Relaxed point defects in Ag3BiTe4 (C2/m)

Each is one defect in a periodic cell, named by the atoms that it adds and removes. Nearby atoms may have rearranged, and its site needn't be the most stable one. Unless it was free, the lattice is the bulk crystal's, which may come from another functional.

One Bi vacancy (Ag18Bi5Te24), relaxed in r2SCAN+rVV10:
47
Lattice="-5.8787 4.2267 8.7445 -5.8722 -4.2267 -8.7682 5.8755 -12.68 0.0118" pbc="T T T"
Ag -0.007 -16.864 -8.742
Ag -2.909 -10.61 -6.596
Ag -2.948 -6.318 -6.575
Te 0.054 -15.009 -6.432
Te -3.033 -12.67 -4.763
Te -3.051 -4.177 -4.807
Bi 0.034 -12.666 -4.416
Ag -5.874 -4.227 -4.39
Te -2.839 -8.463 -4.005
Te 0.031 -6.555 -2.308
Te -5.927 -6.124 -2.336
Ag -2.963 -10.524 -2.173
Te 0.033 -10.449 -2.18
Ag -2.956 -6.392 -2.193
Ag -8.8 -2.136 -2.205
Ag -2.929 -2.106 -2.206
Ag 2.927 -10.526 -2.132
Te -5.855 -2.128 -2.092
Te -3.044 -4.251 -0.463
Te -3.072 -12.675 -0.444
Te 2.784 -8.443 -0.334
Bi -0.008 -12.621 0.038
Ag 0 -8.453 0
Ag -5.865 -4.269 -0.026
Bi 0.008 -4.286 -0.038
Te -2.784 -8.464 0.334
Te -8.679 -4.232 0.421
Te -2.831 0.024 0.451
Ag -2.931 -10.536 2.15
Ag -2.927 -6.381 2.132
Te -5.821 -6.315 2.109
Te -0.02 -2.098 2.08
Ag 2.956 -10.514 2.193
Te -0.033 -6.458 2.18
Te -5.879 -2.204 2.159
Ag -2.946 -2.121 2.195
Te -0.031 -10.352 2.308
Te -3.064 -4.282 3.913
Ag -5.911 -4.368 4.231
Bi -0.034 -4.24 4.416
Bi -5.877 0 4.366
Ag 0.032 -8.312 4.513
Te -2.814 -8.398 4.832
Te -2.825 -0.05 4.795
Te -0.058 -6.365 6.635
Ag -2.947 -2.144 6.595
Te -5.875 2.204 6.574
